Relaxed structures from a DFT study of CH2C(O)CC(C)O adsorbed on Mo(110)

They can include metastable forms and reference structures, such as a clean host or a free molecule. Learned potentials proposed many of the starting structures, and made any amorphous part.

A slab (C5H2Mo64O2), relaxed in rev-vdW-DF2 with the first 32 atoms held:
73
Lattice="10.9074 0 0 -3.6358 10.2836 0 0 0 22.5" pbc="T T F"
Mo 0 0 6
Mo 2.727 0 6
Mo 5.454 0 6
Mo 8.181 0 6
Mo -0.909 2.571 6
Mo 1.818 2.571 6
Mo 4.545 2.571 6
Mo 7.272 2.571 6
Mo -1.818 5.142 6
Mo 0.909 5.142 6
Mo 3.636 5.142 6
Mo 6.363 5.142 6
Mo -2.727 7.713 6
Mo 0 7.713 6
Mo 2.727 7.713 6
Mo 5.454 7.713 6
Mo 0.909 1.285 8.226
Mo 3.636 1.285 8.226
Mo 6.363 1.285 8.226
Mo 9.089 1.285 8.226
Mo 0 3.856 8.226
Mo 2.727 3.856 8.226
Mo 5.454 3.856 8.226
Mo 8.181 3.856 8.226
Mo -0.909 6.427 8.226
Mo 1.818 6.427 8.226
Mo 4.545 6.427 8.226
Mo 7.272 6.427 8.226
Mo -1.818 8.998 8.226
Mo 0.909 8.998 8.226
Mo 3.636 8.998 8.226
Mo 6.363 8.998 8.226
Mo 0.01 0.013 10.448
Mo 3.635 5.115 10.438
Mo -0.013 7.695 10.434
Mo 2.693 7.66 10.428
Mo 5.452 0.018 10.465
Mo 8.198 0.027 10.478
Mo -0.905 2.591 10.467
Mo 1.827 2.569 10.457
Mo 4.566 2.559 10.489
Mo 7.284 2.581 10.469
Mo 0.906 5.122 10.473
Mo 6.351 5.149 10.483
Mo 9.079 5.15 10.465
Mo 5.445 7.708 10.474
Mo 8.171 7.719 10.451
Mo -0.881 10.274 10.459
Mo 3.571 9 12.488
Mo 0.983 1.296 12.568
Mo 3.609 1.309 12.623
Mo 0.02 3.841 12.592
Mo 8.19 3.847 12.621
Mo 2.779 3.874 12.613
Mo 5.471 3.906 12.618
Mo -0.942 6.433 12.571
Mo 1.844 6.399 12.592
Mo 7.308 6.431 12.632
Mo -1.831 8.986 12.595
Mo 9.068 1.343 12.692
Mo 4.572 6.487 12.729
Mo 0.849 8.897 12.711
Mo 6.508 9.038 12.687
Mo 6.441 1.377 12.767
C 4.883 8.085 13.988
O 4.812 0.327 14.139
C 3.461 10.19 14.328
O 5.855 10.23 14.334
C 4.702 9.446 14.417
C 2.146 9.655 14.502
C 1.571 8.382 14.852
H 2.275 7.602 15.165
H 0.638 8.412 15.426

A slab (C5H2Mo64O2), relaxed in rev-vdW-DF2 with the first 32 atoms held:
73
Lattice="10.9074 0 0 -3.6358 10.2836 0 0 0 22.5" pbc="T T F"
Mo 0 0 6
Mo 2.727 0 6
Mo 5.454 0 6
Mo 8.181 0 6
Mo -0.909 2.571 6
Mo 1.818 2.571 6
Mo 4.545 2.571 6
Mo 7.272 2.571 6
Mo -1.818 5.142 6
Mo 0.909 5.142 6
Mo 3.636 5.142 6
Mo 6.363 5.142 6
Mo -2.727 7.713 6
Mo 0 7.713 6
Mo 2.727 7.713 6
Mo 5.454 7.713 6
Mo 0.909 1.285 8.226
Mo 3.636 1.285 8.226
Mo 6.363 1.285 8.226
Mo 9.089 1.285 8.226
Mo 0 3.856 8.226
Mo 2.727 3.856 8.226
Mo 5.454 3.856 8.226
Mo 8.181 3.856 8.226
Mo -0.909 6.427 8.226
Mo 1.818 6.427 8.226
Mo 4.545 6.427 8.226
Mo 7.272 6.427 8.226
Mo -1.818 8.998 8.226
Mo 0.909 8.998 8.226
Mo 3.636 8.998 8.226
Mo 6.363 8.998 8.226
Mo 0.006 0.007 10.439
Mo 5.445 0.01 10.449
Mo 9.998 2.568 10.433
Mo 0.912 5.136 10.449
Mo 3.641 5.113 10.447
Mo 4.545 10.282 10.447
Mo 2.732 0.006 10.465
Mo 1.817 2.562 10.458
Mo 4.537 2.569 10.459
Mo 7.264 2.587 10.472
Mo 6.351 5.136 10.526
Mo -1.82 5.159 10.479
Mo -2.722 7.733 10.457
Mo 0.01 7.711 10.451
Mo 2.73 7.705 10.461
Mo 5.476 7.696 10.509
Mo 9.093 1.24 12.588
Mo 0.894 1.28 12.577
Mo 3.642 1.293 12.601
Mo 6.337 1.256 12.571
Mo 8.233 3.741 12.619
Mo -0.015 3.822 12.584
Mo 2.761 3.842 12.584
Mo -0.826 6.378 12.648
Mo 1.801 6.406 12.594
Mo -1.781 9.011 12.554
Mo 0.889 8.968 12.61
Mo 5.426 3.87 12.723
Mo 4.46 6.374 12.685
Mo 3.522 9.044 12.67
Mo 6.301 9.08 12.681
Mo 7.527 6.497 12.844
C 4.751 8.119 13.978
O 6.942 3.812 14.328
C 5.864 5.92 14.336
C 5.853 7.368 14.43
O 7.09 8.027 14.377
C 7.022 5.149 14.649
C 8.314 5.696 14.957
H 9.094 4.956 15.165
H 8.368 6.606 15.555

A slab (C5H2Mo64O2), relaxed in rev-vdW-DF2 with the first 32 atoms held:
73
Lattice="10.9074 0 0 -3.6358 10.2836 0 0 0 22.5" pbc="T T F"
Mo 0 0 6
Mo 2.727 0 6
Mo 5.454 0 6
Mo 8.181 0 6
Mo -0.909 2.571 6
Mo 1.818 2.571 6
Mo 4.545 2.571 6
Mo 7.272 2.571 6
Mo -1.818 5.142 6
Mo 0.909 5.142 6
Mo 3.636 5.142 6
Mo 6.363 5.142 6
Mo -2.727 7.713 6
Mo 0 7.713 6
Mo 2.727 7.713 6
Mo 5.454 7.713 6
Mo 0.909 1.285 8.226
Mo 3.636 1.285 8.226
Mo 6.363 1.285 8.226
Mo 9.089 1.285 8.226
Mo 0 3.856 8.226
Mo 2.727 3.856 8.226
Mo 5.454 3.856 8.226
Mo 8.181 3.856 8.226
Mo -0.909 6.427 8.226
Mo 1.818 6.427 8.226
Mo 4.545 6.427 8.226
Mo 7.272 6.427 8.226
Mo -1.818 8.998 8.226
Mo 0.909 8.998 8.226
Mo 3.636 8.998 8.226
Mo 6.363 8.998 8.226
Mo 2.729 0.007 10.437
Mo 2.731 7.669 10.442
Mo 1.796 10.265 10.401
Mo -0.004 0.009 10.457
Mo 8.193 0.007 10.507
Mo -0.91 2.581 10.47
Mo 1.815 2.573 10.451
Mo 4.545 2.581 10.452
Mo 7.297 2.572 10.504
Mo 0.908 5.138 10.469
Mo 3.653 5.119 10.451
Mo 6.359 5.14 10.505
Mo -1.813 5.157 10.451
Mo -0.003 7.708 10.451
Mo 5.437 7.707 10.492
Mo 8.178 7.712 10.46
Mo 0.949 1.328 12.566
Mo 3.62 1.299 12.585
Mo 6.262 1.313 12.594
Mo 0.029 3.886 12.58
Mo 2.773 3.892 12.609
Mo -0.915 6.424 12.612
Mo 1.847 6.426 12.567
Mo 7.354 6.385 12.614
Mo -1.77 8.998 12.595
Mo 0.855 8.992 12.564
Mo 3.461 9.038 12.617
Mo 8.199 3.843 12.681
Mo 5.41 3.908 12.683
Mo 6.538 9 12.689
Mo 9.198 1.342 12.792
Mo 4.582 6.566 12.783
C 4.924 8.216 14.004
C 7.461 0.229 14.209
O 8.389 2.453 14.437
C 4.971 9.602 14.378
O 6.222 10.202 14.428
C 7.293 1.626 14.59
C 5.995 2.226 14.721
H 6.017 3.307 14.976
H 5.222 1.671 15.257

A slab (C5H2Mo64O2), relaxed in rev-vdW-DF2 with the first 32 atoms held:
73
Lattice="10.9074 0 0 -3.6358 10.2836 0 0 0 22.5" pbc="T T F"
Mo 0 0 6
Mo 2.727 0 6
Mo 5.454 0 6
Mo 8.181 0 6
Mo -0.909 2.571 6
Mo 1.818 2.571 6
Mo 4.545 2.571 6
Mo 7.272 2.571 6
Mo -1.818 5.142 6
Mo 0.909 5.142 6
Mo 3.636 5.142 6
Mo 6.363 5.142 6
Mo -2.727 7.713 6
Mo 0 7.713 6
Mo 2.727 7.713 6
Mo 5.454 7.713 6
Mo 0.909 1.285 8.226
Mo 3.636 1.285 8.226
Mo 6.363 1.285 8.226
Mo 9.089 1.285 8.226
Mo 0 3.856 8.226
Mo 2.727 3.856 8.226
Mo 5.454 3.856 8.226
Mo 8.181 3.856 8.226
Mo -0.909 6.427 8.226
Mo 1.818 6.427 8.226
Mo 4.545 6.427 8.226
Mo 7.272 6.427 8.226
Mo -1.818 8.998 8.226
Mo 0.909 8.998 8.226
Mo 3.636 8.998 8.226
Mo 6.363 8.998 8.226
Mo 0.022 0.011 10.432
Mo -0.906 2.568 10.437
Mo -2.71 7.735 10.431
Mo 2.733 0.006 10.458
Mo 5.442 0.008 10.453
Mo 1.819 2.572 10.464
Mo 4.536 2.571 10.461
Mo 7.26 2.583 10.472
Mo 0.906 5.141 10.463
Mo 3.645 5.122 10.467
Mo 6.351 5.137 10.516
Mo -1.82 5.156 10.481
Mo 0.006 7.713 10.46
Mo 2.722 7.705 10.463
Mo 5.466 7.703 10.481
Mo 4.552 10.281 10.457
Mo 0.9 1.261 12.585
Mo 3.639 1.304 12.605
Mo 6.329 1.257 12.581
Mo 9.07 1.277 12.573
Mo 8.224 3.726 12.632
Mo -0.023 3.822 12.584
Mo 2.759 3.847 12.598
Mo 1.773 6.412 12.595
Mo -1.811 9.017 12.566
Mo 0.88 8.977 12.609
Mo 6.354 8.984 12.644
Mo 5.427 3.866 12.726
Mo -0.877 6.375 12.667
Mo 4.49 6.396 12.675
Mo 7.391 6.51 12.707
Mo 3.529 9.044 12.666
C 4.885 8.212 13.912
O 6.99 3.993 14.322
C 5.91 6.127 14.308
C 7.043 5.335 14.631
C 8.305 5.979 14.868
C 5.588 7.438 14.965
H -1.752 5.338 15.127
H 8.248 6.921 15.419
O 5.801 7.755 16.127

A slab (C5H2Mo64O2), relaxed in rev-vdW-DF2 with the first 32 atoms held:
73
Lattice="10.9074 0 0 -3.6358 10.2836 0 0 0 22.5" pbc="T T F"
Mo 0 0 6
Mo 2.727 0 6
Mo 5.454 0 6
Mo 8.181 0 6
Mo -0.909 2.571 6
Mo 1.818 2.571 6
Mo 4.545 2.571 6
Mo 7.272 2.571 6
Mo -1.818 5.142 6
Mo 0.909 5.142 6
Mo 3.636 5.142 6
Mo 6.363 5.142 6
Mo -2.727 7.713 6
Mo 0 7.713 6
Mo 2.727 7.713 6
Mo 5.454 7.713 6
Mo 0.909 1.285 8.226
Mo 3.636 1.285 8.226
Mo 6.363 1.285 8.226
Mo 9.089 1.285 8.226
Mo 0 3.856 8.226
Mo 2.727 3.856 8.226
Mo 5.454 3.856 8.226
Mo 8.181 3.856 8.226
Mo -0.909 6.427 8.226
Mo 1.818 6.427 8.226
Mo 4.545 6.427 8.226
Mo 7.272 6.427 8.226
Mo -1.818 8.998 8.226
Mo 0.909 8.998 8.226
Mo 3.636 8.998 8.226
Mo 6.363 8.998 8.226
Mo 5.454 0 10.436
Mo 6.348 5.152 10.443
Mo 4.536 10.272 10.441
Mo 7.237 10.268 10.447
Mo -0.901 2.569 10.499
Mo 1.825 2.588 10.501
Mo 4.533 2.578 10.466
Mo 7.29 2.56 10.464
Mo -1.801 5.148 10.47
Mo 0.939 5.139 10.468
Mo 3.638 5.16 10.453
Mo 0 7.71 10.461
Mo 2.729 7.714 10.463
Mo 5.449 7.71 10.463
Mo 8.18 7.708 10.452
Mo -0.912 10.275 10.463
Mo 0.93 1.162 12.596
Mo 3.765 1.304 12.64
Mo 6.362 1.293 12.577
Mo 5.452 3.901 12.582
Mo 8.073 3.95 12.647
Mo 1.831 6.385 12.599
Mo 4.53 6.418 12.609
Mo -0.908 6.465 12.595
Mo 7.272 6.477 12.608
Mo 0.921 9.037 12.577
Mo 3.63 8.997 12.578
Mo 6.354 8.959 12.577
Mo 0.02 3.914 12.72
Mo 2.739 3.882 12.714
Mo -1.755 9.001 12.662
Mo 9.018 1.244 12.779
C 9.278 3.088 13.962
O 2.993 2.341 14.333
C 0.618 2.558 14.354
C 1.765 1.772 14.601
C 10.139 2.127 14.56
C 1.674 0.333 14.756
O 9.631 0.922 14.82
H -1.026 10.113 15.034
H -2.856 10.264 15.276
